Relaxed structures from a DFT study of interstitial O near the interface of amorphous Al2O3 on amorphous InGa3Zn2O8

They can include metastable forms and reference structures, such as a clean host or a free molecule. Learned potentials proposed many of the starting structures, and made any amorphous part.

A periodic cell (Al52Ga30In10O159Zn20, charge -2), relaxed in r2SCAN:
271
Lattice="11 0 0 0 11 0 0 0 25.3497" pbc="T T T"
O 0.559 9.979 0.113
Ga 8.314 3.887 0.209
O 5.291 7.054 0.299
In 2.459 3.854 0.432
Zn 7.493 0.366 0.666
Zn 3.633 0.665 0.689
Ga 5.471 5.244 0.929
Ga 3.407 7.264 1.001
Ga 9.103 8.875 0.999
O 5.801 3.199 1.205
O 8.918 5.389 1.209
O 1.493 7.69 1.226
O 3.606 5.362 1.327
In 10.93 6.189 1.278
O 8.892 2.754 1.597
O 7.345 8.16 1.582
O 0.306 0.972 1.715
O 2.981 2.274 1.691
Zn 10.836 2.843 1.702
O 3.268 10.098 1.715
Zn 1.393 9.677 1.833
O 8.931 10.441 2.119
O 6.293 0.31 2.219
O 0.704 4.43 2.347
O 9.855 7.719 2.43
Ga 6.039 2.059 2.602
O 6 5.613 2.747
Zn 8.189 6.519 2.772
O 4.033 7.803 2.755
Ga 10.25 0.3 3.077
Zn 8.624 3.748 3.173
In 7.283 9.744 3.391
Ga 3.821 9.819 3.421
Ga 2.808 2.001 3.464
Ga 5.679 7.324 3.57
O 0.368 9.809 3.566
Zn 4.699 4.6 3.732
O 4.634 2.57 3.832
O 0.988 6.693 3.927
O 7.239 2.496 3.951
Ga 10.747 8.044 4
O 2.908 0.342 4.143
Ga 1.224 4.787 4.075
O 7.36 7.76 4.143
O 9.998 1.744 4.245
O 8.803 5.22 4.27
Zn 2.847 7.091 4.292
O 5.375 9.639 4.381
O 1.681 2.873 4.594
O 3.07 5.098 4.643
O 8.552 10.625 4.904
O 2.844 8.919 5.012
Ga 8.299 1.484 5.137
Zn 1.552 10.398 5.069
O 4.807 7.159 5.238
Ga 5.538 2.526 5.494
O 5.924 4.338 5.544
O 10.199 8.047 5.738
Zn 10.735 2.827 5.78
O 0.51 4.662 5.841
Ga 4.462 8.849 6.003
O 6.641 1.183 6.099
In 7.857 5.019 6.115
O 8.773 2.849 6.442
In 2.446 3.841 6.498
Zn 4.81 5.748 6.451
Zn 10.772 6.288 6.614
In 9.06 9.559 6.649
O 4.111 2.482 6.717
O 0.534 10.355 6.655
O 4.489 10.446 7.003
O 7.064 9.185 7.277
Ga 6.275 10.83 7.314
O 0.981 2.43 7.434
O 9.161 5.772 7.476
O 1.295 7.063 7.551
Zn 1.57 0.569 7.725
O 6.301 6.01 7.684
Ga 0.803 8.777 7.686
O 3.594 5.069 7.783
O 4.16 8.07 7.857
O 8.868 0.276 8.038
Ga 4.467 1.942 8.43
In 8.053 2.219 8.413
O 10.086 8.925 8.492
O 6.132 1.153 8.679
Zn 2.86 6.7 8.71
Ga 3.84 9.803 8.723
In 6.153 7.838 8.789
O 1.976 9.612 8.822
O 3.169 0.774 8.915
Ga 5.467 4.83 8.976
O 7.133 3.971 9.105
Ga 0.373 2.723 9.18
Zn 8.766 5.118 9.224
O 9.66 3.23 9.511
O 0.223 0.893 9.749
O 4.519 3.293 9.679
O 5.449 9.697 9.695
Ga 9.595 10.899 9.731
O 1.604 3.94 9.839
Ga 9.505 7.913 9.91
O 4.867 6.292 9.992
O 7.773 7.349 9.995
Zn 1.869 0.051 10.342
O 10.049 6.227 10.362
Zn 6.322 0.244 10.538
O 8.225 0.982 10.548
O 2.094 6.914 10.637
Ga 3.085 3.342 10.82
O 9.812 9.471 10.999
In 0.724 5.383 11.187
O 2.962 9.801 11.276
O 2.462 1.742 11.517
In 9.166 2.575 11.644
Zn 7.867 6.306 11.723
Ga 4.455 6.357 11.785
Ga 2.197 8.284 11.891
O 5.333 1.017 12.05
O 10.992 3.527 12.072
O 8.216 4.45 12.13
O 3.546 4.663 12.054
O 6.104 6.884 12.433
Zn 3.675 0.167 12.47
O 10.303 1.045 12.824
Ga 1.078 1.533 12.785
Ga 9.869 9.118 12.848
O 3.52 7.492 12.972
O 8.533 7.828 12.978
O 0.648 8.338 13.005
O 0.659 5.651 13.297
Ga 6.199 1.854 13.4
O 1.994 0.045 13.495
Ga 6.774 8.233 13.546
O 8.044 2.103 13.61
O 6.004 3.667 13.67
Al 0.162 4.059 13.839
Zn 4.122 4.119 13.777
Al 7.847 4.086 13.819
O 6.608 10.032 13.782
O 1.39 2.788 14.039
Al 0.733 7.069 14.281
O 9.738 10.018 14.451
Ga 9.469 0.94 14.583
O 9.55 4.016 14.597
O 7.523 5.608 14.784
Al 3.783 7.513 14.813
O 4.236 5.711 15.01
O 5.546 1.36 15.121
O 5.801 7.617 15.096
O 3.428 9.308 15.101
Al 2.064 10.481 15.141
O 2.134 6.826 15.264
O 10.375 7.284 15.348
Al 6.514 10.843 15.317
O 3.34 3.44 15.524
Al 5.91 5.796 15.626
Al 8.807 6.496 15.726
Al 1.529 2.522 15.82
O 8.104 0.38 15.915
O 10.587 1.915 15.88
O 0.875 4.31 15.871
Al 2.575 5.153 15.867
O 2.356 0.964 16.043
Al 10.004 9.001 15.965
O 0.738 9.667 16.038
O 8.313 8.219 16.087
Al 4.844 2.698 16.178
Al 9.862 3.568 16.388
O 5.875 4.131 16.482
O 5.795 9.803 16.515
Al 6.65 8.22 16.753
Al 4.134 9.358 16.75
O 9.052 5.186 16.923
O 8.167 2.872 16.964
O 4.134 7.646 17.03
O 6.755 6.38 17.179
Al 7.392 4.428 17.375
Al 8.055 1.208 17.491
O 2.679 5.324 17.615
O 2.981 10.208 17.645
O 4.41 1.955 17.676
O 1.651 2.592 17.767
Al 1.234 9.639 17.777
Al 2.786 1.035 17.928
O 10.295 9.139 18.097
O 10.42 3.485 18.202
Al 2.977 6.994 18.186
O 1.506 7.966 18.217
O 6.632 0.602 18.328
Al 1.289 4.363 18.338
O 9.477 0.834 18.476
Al 0.034 1.824 18.542
O 0.208 5.751 18.545
O 6.966 8.553 18.47
O 1.014 0.243 18.568
Al 9.566 5.084 18.973
Al 7.348 6.852 18.952
Al 10.864 7.449 18.952
O 7.625 4.794 19.09
O 9.099 6.89 19.081
Al 5.246 1.549 19.227
Al 6.473 10.041 19.439
Al 9.573 10.272 19.353
O 3.495 0.923 19.677
O 4.822 9.313 19.669
O 3.546 6.826 19.826
O 6.101 2.897 20.13
O 1.945 4.282 20.065
O 6.061 6.45 20.096
O 8.084 10.124 20.229
O 0.58 1.917 20.255
Al 1.122 0.168 20.479
Al 6.234 4.701 20.546
O 5.806 0.453 20.611
O 2.199 9.734 20.553
O 9.886 4.751 20.704
O 0.319 7.495 20.659
Al 3.886 10.434 20.7
Al 3.03 5.501 20.834
Al 5.02 7.815 20.761
O 10.569 10.359 20.766
Al 1.379 3.076 21.254
O 4.449 4.55 21.3
Al 6.669 1.787 21.512
Al 0.137 5.882 21.591
Al 1.849 8.167 21.558
O 6.387 8.663 21.587
Al 7.737 9.632 21.912
O 8.356 2.37 21.964
O 7.291 4.909 22.033
O 1.915 6.26 21.959
O 3.685 8.314 21.951
Al 8.941 4.2 22.142
O 2.779 2.505 22.22
O 1.173 0.387 22.272
O 0.498 4.015 22.42
O 4.048 10.985 22.483
Al 10.749 10.193 22.604
Al 4.219 3.437 22.652
O 9.224 9.087 22.676
O 7.181 0.191 22.79
O 5.7 2.503 22.833
O 9.898 6.13 22.824
Al 2.628 0.894 23.021
O 5.112 6.437 23
O 0.883 8.794 23.016
Al 6.649 5.846 23.431
Al 8.554 1.379 23.461
Al 9.286 7.552 23.596
Al 4.309 7.869 23.566
Al 5.481 10.797 23.559
O 10.083 0.543 23.814
O 9.307 3.828 23.933
Al 0.062 4.034 24.094
O 7.616 7.18 24.099
O 5.421 9.162 24.202
O 4.097 3.569 24.416
O 2.894 7.918 24.62
O 2.254 0.826 24.683
Al 5.764 2.654 24.745
O 7.585 2.004 24.821
O 6.642 4.614 24.791
Al 1.116 8.415 24.788
O 5.218 0.904 24.915
O 0.953 5.218 25.024
O 0.518 2.659 25.113
O 10.232 7.805 25.093
O 7.898 9.705 25.099
Al 0.513 0.774 25.195
Al 6.651 8.288 25.252

A periodic cell (Al52Ga30In10O159Zn20), relaxed in r2SCAN:
271
Lattice="11 0 0 0 11 0 0 0 25.3497" pbc="T T T"
O 7.905 9.413 0.119
Ga 8.404 3.832 0.21
O 0.26 9.912 0.256
In 2.549 3.956 0.455
Zn 7.535 0.31 0.715
Zn 3.609 0.64 0.683
O 6.49 6.833 0.813
Ga 9.571 9.086 0.886
Ga 5.572 5.093 1.036
O 3.773 5.582 1.034
Ga 3.36 7.438 1.081
O 5.481 7.926 1.062
O 5.798 3.165 1.238
O 8.961 5.39 1.154
In 10.956 6.181 1.23
O 1.457 7.738 1.199
O 9.015 2.761 1.609
O 3.005 2.293 1.665
Zn 10.96 2.854 1.685
O 3.274 10.026 1.701
O 0.356 0.954 1.764
Zn 1.387 9.778 1.902
O 8.93 10.523 2.129
O 6.242 0.333 2.193
O 0.839 4.454 2.289
O 9.79 7.777 2.281
Ga 5.994 2.063 2.668
Zn 8.195 6.394 2.691
O 5.843 5.52 2.893
O 3.771 7.764 2.925
Ga 10.223 0.37 3.142
Zn 8.697 3.638 3.258
Ga 2.775 1.99 3.444
O 7.228 7.921 3.375
Ga 5.522 7.314 3.468
Ga 3.753 9.782 3.465
In 7.223 9.963 3.481
O 0.301 9.808 3.583
O 4.596 2.51 3.898
O 7.251 2.459 3.946
O 0.852 6.685 3.879
Ga 10.613 8.048 3.931
Zn 4.68 4.559 4.007
O 2.767 0.297 4.062
Ga 1.2 4.781 4.08
O 9.96 1.839 4.278
O 8.665 5.218 4.258
O 5.329 9.694 4.394
Zn 2.658 7.123 4.491
O 1.696 2.912 4.566
O 3.007 5.185 4.742
O 8.6 10.666 4.923
O 2.842 8.925 5.137
Zn 1.496 10.363 5.117
Ga 8.252 1.502 5.213
O 5.02 7.206 5.277
Ga 5.425 2.42 5.606
O 9.984 7.995 5.628
O 5.852 4.229 5.679
O 0.444 4.66 5.822
Zn 10.665 2.855 5.872
Ga 4.521 8.857 6.042
O 6.59 1.102 6.098
In 7.786 4.969 6.171
O 8.708 2.837 6.507
In 2.375 3.859 6.55
Zn 4.762 5.817 6.504
Zn 10.699 6.322 6.568
In 9.078 9.568 6.694
O 0.456 10.315 6.679
O 3.977 2.421 6.759
O 4.494 10.447 7.039
O 7.05 9.153 7.226
O 0.926 2.422 7.447
O 1.314 7.058 7.405
Ga 6.277 10.801 7.428
O 9.148 5.714 7.469
O 6.291 5.983 7.701
Ga 0.81 8.742 7.722
Zn 1.49 0.544 7.779
O 3.551 5.079 7.789
O 4.16 8.056 7.881
O 8.808 0.242 8.105
Ga 4.411 1.932 8.473
In 8.028 2.224 8.506
O 10.084 8.818 8.457
O 6.106 1.198 8.699
Zn 2.82 6.698 8.709
Ga 3.822 9.799 8.745
In 6.154 7.824 8.799
O 1.957 9.598 8.834
O 3.13 0.75 8.939
Ga 5.477 4.826 9.024
Ga 0.362 2.729 9.216
O 7.137 3.99 9.176
Zn 8.768 5.133 9.25
O 9.653 3.231 9.542
O 5.497 9.738 9.632
O 0.217 0.881 9.738
O 4.495 3.304 9.686
O 1.598 3.953 9.831
Ga 9.561 10.941 9.805
Ga 9.492 7.912 9.927
O 4.871 6.297 10.008
O 7.764 7.344 10.002
Zn 1.864 0.055 10.38
O 10.04 6.228 10.376
Zn 6.301 0.264 10.572
O 8.196 1.025 10.583
O 2.049 6.94 10.591
Ga 3.067 3.359 10.836
O 9.801 9.481 10.99
In 0.719 5.394 11.196
O 3.002 9.794 11.248
O 2.446 1.751 11.509
In 9.16 2.611 11.683
Zn 7.869 6.315 11.742
Ga 4.473 6.36 11.803
Ga 2.199 8.289 11.867
O 5.315 1.034 12.061
O 0 3.539 12.08
O 3.532 4.682 12.055
O 8.209 4.467 12.15
O 6.11 6.894 12.45
Zn 3.672 0.165 12.481
O 10.291 1.047 12.811
Ga 1.063 1.543 12.777
Ga 9.873 9.129 12.85
O 3.508 7.494 12.958
O 8.537 7.842 12.977
O 0.65 8.351 12.986
O 0.673 5.665 13.296
Ga 6.197 1.864 13.406
O 1.977 0.036 13.463
O 8.041 2.116 13.626
Ga 6.78 8.247 13.554
O 5.998 3.676 13.678
Zn 4.117 4.121 13.769
Al 7.839 4.098 13.836
O 6.605 10.044 13.777
Al 0.176 4.077 13.856
O 1.395 2.788 14.027
Al 0.737 7.089 14.272
O 9.731 10.029 14.45
Ga 9.463 0.946 14.582
O 9.55 4.037 14.596
O 7.519 5.613 14.802
Al 3.78 7.525 14.803
O 4.231 5.721 14.996
O 5.543 1.365 15.12
O 5.801 7.628 15.101
O 3.435 9.324 15.081
Al 2.059 10.482 15.112
O 2.132 6.845 15.266
O 10.376 7.295 15.338
Al 6.512 10.851 15.314
O 3.336 3.445 15.511
Al 5.899 5.806 15.627
Al 8.816 6.501 15.718
Al 1.533 2.526 15.801
O 0.869 4.319 15.834
Al 2.569 5.158 15.839
O 8.099 0.388 15.916
O 10.586 1.922 15.874
O 2.351 0.964 16.019
Al 9.998 9.007 15.959
O 0.741 9.662 16.015
O 8.312 8.219 16.09
Al 4.845 2.712 16.16
Al 9.865 3.579 16.375
O 5.866 4.143 16.484
O 5.802 9.815 16.525
Al 6.648 8.225 16.75
Al 4.135 9.373 16.733
O 9.064 5.204 16.937
O 8.168 2.894 16.957
O 4.124 7.66 17.012
O 6.747 6.383 17.191
Al 7.387 4.447 17.367
Al 8.055 1.23 17.479
O 2.669 5.318 17.587
O 2.98 10.217 17.634
O 4.408 1.959 17.654
O 1.657 2.593 17.745
Al 1.233 9.642 17.743
Al 2.785 1.043 17.891
Al 2.953 6.989 18.136
O 10.285 9.141 18.073
O 10.438 3.496 18.18
O 1.498 7.98 18.227
O 6.636 0.638 18.345
Al 1.311 4.354 18.344
O 9.479 0.851 18.46
Al 0.039 1.828 18.509
O 6.955 8.551 18.478
O 1.01 0.233 18.553
O 0.241 5.749 18.598
Al 9.578 5.075 18.945
Al 7.357 6.85 18.944
Al 10.86 7.458 18.952
O 7.619 4.793 19.094
O 9.106 6.884 19.087
Al 5.234 1.576 19.204
Al 9.58 10.286 19.317
Al 6.482 10.061 19.415
O 4.798 9.377 19.611
O 3.476 0.97 19.661
O 3.561 6.808 19.763
O 6.042 2.931 20.146
O 2.024 4.256 20.065
O 6.057 6.449 20.094
O 0.6 1.921 20.22
O 8.092 10.158 20.209
Al 1.129 0.173 20.446
Al 6.258 4.716 20.538
O 5.784 0.473 20.621
Al 5.003 7.858 20.598
O 2.235 9.751 20.597
O 9.898 4.703 20.667
O 0.299 7.509 20.674
O 10.583 10.341 20.733
Al 3.903 10.514 20.661
Al 3.059 5.517 20.833
Al 1.435 3.035 21.235
Al 6.673 1.815 21.482
O 4.489 4.666 21.468
Al 0.164 5.823 21.521
Al 1.841 8.161 21.529
O 6.382 8.655 21.479
O 1.907 6.261 21.931
O 3.719 8.149 21.894
Al 7.738 9.61 21.862
O 8.347 2.373 21.953
O 7.279 4.897 22.049
Al 8.972 4.23 22.136
O 1.126 0.435 22.248
O 2.805 2.458 22.257
O 0.547 3.985 22.387
O 4.014 10.942 22.478
Al 10.748 10.208 22.556
Al 4.234 3.401 22.687
O 9.232 9.091 22.669
O 7.219 0.145 22.812
O 5.712 2.44 22.849
O 9.909 6.018 22.76
Al 2.587 0.833 23.047
O 0.924 8.851 23.023
Al 8.563 1.396 23.448
Al 6.684 5.766 23.494
Al 9.38 7.496 23.48
Al 4.278 7.96 23.524
Al 5.488 10.857 23.5
O 5.159 6.498 23.712
O 10.061 0.506 23.843
O 9.359 3.733 23.919
O 7.705 7.162 23.888
O 5.509 9.183 24.044
Al 0.125 3.968 24.06
O 4.129 3.497 24.448
O 2.164 0.55 24.699
O 2.95 8.097 24.672
Al 5.793 2.607 24.766
O 6.726 4.492 24.808
Al 1.121 8.416 24.778
O 5.194 0.874 24.914
O 7.608 1.91 24.869
O 0.991 5.176 24.995
O 10.349 7.704 24.958
Al 6.703 8.225 24.963
O 0.576 2.6 25.089
Al 0.448 0.763 25.213

A periodic cell (Al52Ga30In10O159Zn20, charge +1, net moment 1 μB), relaxed in r2SCAN:
271
Lattice="11 0 0 0 11 0 0 0 25.3497" pbc="T T T"
Ga 8.39 3.908 0.25
O 7.839 9.356 0.223
O 0.265 9.912 0.247
In 2.488 3.999 0.436
Zn 3.58 1.025 0.538
Zn 7.521 0.308 0.703
O 3.835 9.508 0.67
O 5.611 7.178 0.761
Ga 9.56 9.086 0.912
Ga 5.534 5.216 0.983
Ga 3.486 7.385 0.988
O 5.755 3.164 1.228
O 3.68 5.511 1.198
O 8.946 5.473 1.175
O 1.554 7.827 1.202
In 10.982 6.218 1.275
O 8.995 2.819 1.63
O 2.924 2.387 1.704
Zn 10.945 2.854 1.707
O 3.315 10.266 1.692
O 0.36 0.948 1.768
Zn 1.299 9.728 1.92
O 8.965 10.547 2.126
O 6.244 0.314 2.187
O 0.787 4.474 2.324
O 9.866 7.802 2.326
Ga 6.04 2.063 2.635
O 5.972 5.497 2.826
Zn 8.288 6.378 2.793
O 3.92 7.918 2.82
O 7.246 7.975 3.149
Ga 10.243 0.384 3.176
Zn 8.709 3.633 3.318
Ga 5.605 7.269 3.36
Ga 2.817 2.003 3.474
In 7.285 9.998 3.483
O 0.337 9.826 3.627
Ga 3.854 9.76 3.578
O 2.756 0.243 3.915
O 4.635 2.476 3.886
Zn 4.763 4.528 3.928
O 0.967 6.731 3.86
O 7.268 2.417 3.959
Ga 10.689 8.051 3.98
Ga 1.267 4.806 4.08
O 9.986 1.876 4.28
O 8.7 5.214 4.325
Zn 2.793 7.131 4.433
O 5.437 9.784 4.466
O 1.747 2.911 4.598
O 3.095 5.191 4.67
O 8.677 10.671 4.923
O 2.956 8.927 5.13
Zn 1.574 10.345 5.139
Ga 8.296 1.501 5.247
O 5.09 7.21 5.175
Ga 5.486 2.414 5.595
O 5.894 4.229 5.629
O 10.001 7.969 5.642
O 0.515 4.691 5.814
Zn 10.69 2.903 5.887
Ga 4.672 8.846 6.071
O 6.652 1.115 6.151
In 7.803 4.969 6.244
Zn 4.8 5.822 6.421
O 8.755 2.841 6.524
In 2.423 3.847 6.554
Zn 10.745 6.313 6.619
O 4.026 2.415 6.739
In 9.082 9.536 6.702
O 0.523 10.305 6.684
O 4.536 10.462 7.039
O 7.029 9.124 7.166
O 0.945 2.448 7.449
O 1.367 7.062 7.408
O 9.201 5.701 7.508
Ga 6.322 10.799 7.478
O 6.306 6.004 7.647
O 3.619 5.089 7.749
Ga 0.849 8.738 7.749
Zn 1.483 0.564 7.799
O 4.216 8.051 7.84
O 8.769 0.198 8.109
O 10.111 8.804 8.448
Ga 4.427 1.92 8.463
In 8.035 2.219 8.515
O 6.117 1.201 8.732
Zn 2.87 6.699 8.71
Ga 3.849 9.801 8.722
In 6.179 7.807 8.809
O 3.136 0.744 8.92
O 2.001 9.559 8.874
Ga 5.455 4.826 8.963
O 7.133 4.008 9.087
Ga 0.369 2.741 9.223
Zn 8.781 5.135 9.291
O 9.653 3.223 9.549
O 5.537 9.739 9.6
O 0.232 0.868 9.695
O 4.494 3.306 9.662
O 1.615 3.961 9.818
Ga 9.567 10.939 9.808
Ga 9.525 7.9 9.93
O 4.873 6.296 9.973
O 7.801 7.302 9.975
Zn 1.89 0.05 10.384
O 10.085 6.228 10.384
Zn 6.304 0.265 10.595
O 8.208 1.026 10.579
O 2.104 6.936 10.6
Ga 3.079 3.349 10.827
O 9.808 9.476 10.981
In 0.763 5.396 11.207
O 3.03 9.8 11.269
O 2.441 1.748 11.497
In 9.169 2.609 11.691
Zn 7.865 6.319 11.752
Ga 4.455 6.364 11.777
Ga 2.212 8.299 11.875
O 3.531 4.679 12.041
O 5.306 1.046 12.059
O 0.016 3.535 12.07
O 8.208 4.466 12.132
O 6.097 6.917 12.406
Zn 3.675 0.166 12.509
O 10.289 1.047 12.802
Ga 1.061 1.552 12.772
Ga 9.873 9.124 12.845
O 3.505 7.484 12.963
O 8.523 7.851 12.96
O 0.65 8.346 12.978
O 0.682 5.659 13.301
Ga 6.19 1.877 13.404
O 1.965 0.043 13.462
Ga 6.761 8.255 13.534
O 8.036 2.118 13.618
O 5.995 3.689 13.663
Zn 4.11 4.128 13.765
Al 7.837 4.101 13.824
O 6.587 10.052 13.761
Al 0.174 4.074 13.851
O 1.388 2.786 14.034
Al 0.734 7.088 14.272
O 9.728 10.031 14.439
Ga 9.457 0.946 14.576
O 9.547 4.031 14.583
O 7.516 5.619 14.782
Al 3.771 7.52 14.804
O 4.221 5.718 14.996
O 5.535 1.372 15.114
O 5.79 7.629 15.081
O 3.411 9.324 15.073
Al 2.037 10.484 15.109
O 2.123 6.841 15.273
O 10.365 7.299 15.326
Al 6.5 10.855 15.302
O 3.325 3.443 15.509
Al 5.895 5.802 15.61
Al 8.804 6.506 15.71
Al 1.524 2.517 15.807
Al 2.56 5.152 15.841
O 8.091 0.382 15.907
O 10.576 1.914 15.874
O 0.855 4.308 15.851
Al 9.985 9.01 15.949
O 2.344 0.955 16.026
O 0.724 9.667 16.021
O 8.3 8.226 16.077
Al 4.833 2.712 16.16
Al 9.864 3.58 16.367
O 5.863 4.141 16.47
O 5.784 9.822 16.511
Al 6.63 8.227 16.725
Al 4.115 9.38 16.717
O 8.166 2.889 16.947
O 9.055 5.202 16.923
O 4.118 7.666 17.002
O 6.74 6.387 17.17
Al 7.383 4.44 17.352
Al 8.055 1.229 17.466
O 2.658 5.313 17.589
O 4.399 1.964 17.657
Al 1.222 9.643 17.75
O 2.977 10.212 17.653
O 1.641 2.582 17.752
Al 2.778 1.041 17.9
Al 2.945 6.988 18.124
O 10.271 9.137 18.083
O 10.422 3.49 18.182
O 1.489 7.978 18.222
O 6.628 0.643 18.331
Al 1.286 4.35 18.33
O 9.451 0.832 18.48
Al 0.018 1.819 18.515
O 6.94 8.56 18.454
O 0.993 0.229 18.567
O 0.222 5.75 18.589
Al 9.561 5.077 18.937
Al 7.347 6.854 18.914
Al 10.845 7.459 18.935
O 7.607 4.797 19.076
O 9.092 6.887 19.075
Al 5.225 1.585 19.207
Al 9.539 10.257 19.332
Al 6.476 10.092 19.356
O 3.489 0.964 19.666
O 3.558 6.804 19.75
O 4.833 9.378 19.657
O 6.05 2.94 20.127
O 1.975 4.251 20.059
O 6.062 6.461 20.082
O 0.564 1.912 20.235
O 8.044 10.081 20.23
Al 1.077 0.165 20.459
Al 6.245 4.724 20.515
O 5.803 0.493 20.632
Al 4.998 7.842 20.608
O 2.207 9.764 20.594
O 9.88 4.712 20.665
O 0.276 7.525 20.662
Al 3.883 10.504 20.666
Al 3.031 5.504 20.797
O 10.531 10.33 20.757
Al 1.389 3.045 21.24
O 4.455 4.625 21.396
Al 6.646 1.858 21.479
Al 0.126 5.853 21.509
Al 1.819 8.164 21.514
O 6.331 8.565 21.648
O 1.882 6.255 21.906
O 3.684 8.175 21.859
Al 7.69 9.567 21.892
O 8.334 2.343 21.983
O 7.287 4.88 22.027
Al 8.975 4.21 22.137
O 1.084 0.418 22.264
O 2.773 2.463 22.253
O 0.486 3.973 22.403
O 3.999 10.931 22.492
Al 10.709 10.184 22.572
Al 4.204 3.423 22.678
O 9.182 9.059 22.724
O 9.881 6.049 22.759
O 7.182 0.081 22.878
O 5.712 2.507 22.855
Al 2.559 0.832 23.021
O 0.903 8.843 23.023
Al 4.294 7.847 23.44
Al 8.509 1.341 23.461
Al 6.676 5.734 23.456
O 5.095 6.336 23.479
Al 9.326 7.473 23.548
Al 5.454 10.776 23.531
O 10.024 0.486 23.871
O 9.311 3.805 23.953
Al 0.074 3.996 24.077
O 7.666 7.083 24.064
O 5.447 9.093 24.123
O 4.078 3.477 24.456
O 2.909 7.853 24.545
O 2.138 0.587 24.689
Al 5.803 2.629 24.762
Al 1.118 8.381 24.755
O 5.203 0.88 24.894
O 7.599 1.916 24.882
O 6.691 4.548 24.854
O 0.941 5.217 25.005
O 10.345 7.703 24.997
O 0.538 2.624 25.104
Al 6.645 8.164 25.067
Al 0.414 0.773 25.21
